Relaxed structures: Ti4PdS8

In Ti4PdS8, one S atom in 16 (site 1 of 3) was replaced by P, Cl or Br. All runs used one cell of 26 atoms, in which the atoms and the lattice relaxed.

P substituting for S (site 1 of 3) in Ti4PdS8 (C2/m), 1 in 16, relaxed in r2SCAN:
26
Lattice="0 -6.8966 0 5.795 0 -5.8405 6.0715 0 5.9017" pbc="T T T"
S 6.86 -5.179 -4.321
S 6.86 -1.718 -4.321
Ti 5.817 -3.448 -3.001
Ti 5.881 0 -2.819
S 7.84 -3.448 -1.552
S 4.877 -5.168 -1.49
S 1.895 -3.448 -1.485
S 4.877 -1.729 -1.49
P 1.896 0 -1.52
S 7.854 0 -1.464
Pd 5.952 -3.448 0.023
Pd 0.062 0 -0.029
S 4.004 0 1.51
S 6.99 -5.163 1.55
S 4.024 -3.448 1.586
S 9.944 -3.448 1.555
S 6.99 -1.734 1.55
S 9.962 0 1.632
Ti 3.048 -5.228 2.943
Ti 3.048 -1.669 2.943
Ti 6.017 0 2.891
Ti 8.951 -5.141 2.995
Ti 8.951 -1.755 2.995
Ti 6.008 -3.448 3.056
S 5.001 -5.169 4.384
S 5.001 -1.727 4.384

P substituting for S (site 1 of 3) in Ti4PdS8 (C2/m), 1 in 16, relaxed in PBEsol:
26
Lattice="0 -6.7556 0 5.7071 0 -5.7596 5.9292 0 5.77" pbc="T T T"
S 6.743 -5.054 -4.318
S 6.743 -1.702 -4.318
Ti 2.848 -5.021 -2.874
Ti 5.721 -3.378 -2.944
Ti 2.848 -1.735 -2.874
Ti 5.793 0 -2.813
S 7.726 -3.378 -1.509
P 1.901 0 -1.455
S 4.79 -5.081 -1.439
S 1.874 -3.378 -1.416
S 4.79 -1.675 -1.439
S 7.713 0 -1.419
Pd 5.835 -3.378 0.001
Pd 0.037 0 -0.019
S 9.738 -3.378 1.433
S 3.915 0 1.41
S 6.847 -5.077 1.453
S 3.91 -3.378 1.5
S 6.847 -1.679 1.453
S 9.732 0 1.517
Ti 5.858 0 2.827
Ti 2.971 -5.124 2.877
Ti 2.971 -1.632 2.877
Ti 5.889 -3.378 2.952
S 4.89 -5.049 4.327
S 4.89 -1.707 4.327

Cl substituting for S (site 1 of 3) in Ti4PdS8 (C2/m), 1 in 16, relaxed in r2SCAN:
26
Lattice="0 -6.8459 0 6.0187 0 -6.1095 5.9136 0 5.7903" pbc="T T T"
S 6.964 -5.13 -4.594
S 6.964 -1.716 -4.594
Ti 8.949 -5.134 -3.209
Ti 6.034 -3.423 -3.174
Ti 8.949 -1.712 -3.209
Ti 3.094 -5.039 -3.115
Ti 3.094 -1.807 -3.115
Ti 6.018 0 -3.072
S 8.02 -3.423 -1.761
S 8.011 0 -1.76
S 5.029 -5.13 -1.689
S 5.029 -1.716 -1.689
S 2.098 -3.423 -1.622
Cl 2.109 0 -1.632
Pd 11.756 0 -0.213
Pd 5.966 -3.423 -0.144
S 9.91 -3.423 1.224
S 9.845 0 1.335
S 6.917 -5.146 1.399
S 6.917 -1.7 1.399
S 3.887 0 1.424
S 3.923 -3.423 1.493
Ti 5.786 0 2.722
Ti 5.994 -3.423 2.866
S 4.966 -5.155 4.262
S 4.966 -1.691 4.262

Cl substituting for S (site 1 of 3) in Ti4PdS8 (C2/m), 1 in 16, relaxed in PBEsol:
26
Lattice="0 -6.7222 0 5.8615 0 -5.9607 5.8357 0 5.7247" pbc="T T T"
S 6.818 -5.028 -4.509
S 6.818 -1.694 -4.509
Ti 8.755 -5.056 -3.094
Ti 5.877 -3.361 -3.074
Ti 8.755 -1.667 -3.094
Ti 3.004 -4.944 -3.034
Ti 3.004 -1.778 -3.034
Ti 5.878 0 -2.991
S 4.899 -5.051 -1.588
S 7.841 -3.361 -1.639
S 4.899 -1.671 -1.588
Cl 2.053 0 -1.558
S 7.824 0 -1.629
S 2.027 -3.361 -1.522
Pd 11.546 0 -0.153
Pd 5.84 -3.361 -0.102
S 9.744 -3.361 1.219
S 9.658 0 1.337
S 6.812 -5.065 1.376
S 3.865 -3.361 1.449
S 6.812 -1.657 1.376
S 3.846 0 1.386
Ti 5.713 0 2.733
Ti 5.901 -3.361 2.851
S 4.874 -5.044 4.259
S 4.874 -1.678 4.259

Br substituting for S (site 1 of 3) in Ti4PdS8 (C2/m), 1 in 16, relaxed in r2SCAN:
26
Lattice="0 -6.8675 0 6.0426 0 -6.1397 5.9237 0 5.8058" pbc="T T T"
S 6.984 -5.145 -4.611
S 6.984 -1.722 -4.611
Ti 8.976 -5.146 -3.236
Ti 3.114 -5.038 -3.157
Ti 6.063 -3.434 -3.192
Ti 3.114 -1.83 -3.157
Ti 8.976 -1.721 -3.236
Ti 6.05 0 -3.091
S 8.048 -3.434 -1.782
S 8.04 0 -1.787
S 5.059 -5.136 -1.72
S 2.11 -3.434 -1.661
S 5.059 -1.731 -1.72
Br 2.139 0 -1.501
Pd 11.757 0 -0.22
Pd 5.981 -3.434 -0.146
S 9.95 -3.434 1.2
S 9.874 0 1.336
S 6.928 -5.164 1.402
S 6.928 -1.704 1.402
S 3.89 0 1.437
S 3.925 -3.434 1.487
Ti 5.788 0 2.73
Ti 5.995 -3.434 2.858
S 4.965 -5.164 4.262
S 4.965 -1.704 4.262

Br substituting for S (site 1 of 3) in Ti4PdS8 (C2/m), 1 in 16, relaxed in PBEsol:
26
Lattice="0 -6.7442 0 5.891 0 -5.9923 5.8429 0 5.733" pbc="T T T"
S 6.839 -5.043 -4.531
S 6.839 -1.701 -4.531
Ti 8.783 -5.068 -3.127
Ti 3.028 -4.943 -3.076
Ti 5.907 -3.372 -3.097
Ti 3.028 -1.801 -3.076
Ti 8.783 -1.677 -3.127
Ti 5.913 0 -3.015
S 7.872 -3.372 -1.664
S 7.858 0 -1.662
S 4.933 -5.058 -1.621
S 2.043 -3.372 -1.558
S 4.933 -1.687 -1.621
Br 2.099 0 -1.429
Pd 11.55 0 -0.174
Pd 5.861 -3.372 -0.111
S 9.782 -3.372 1.187
S 9.687 0 1.33
S 6.821 -5.083 1.376
S 3.868 -3.372 1.443
S 6.821 -1.661 1.376
S 3.847 0 1.396
Ti 5.712 0 2.737
Ti 5.906 -3.372 2.841
S 4.87 -5.053 4.255
S 4.87 -1.691 4.255
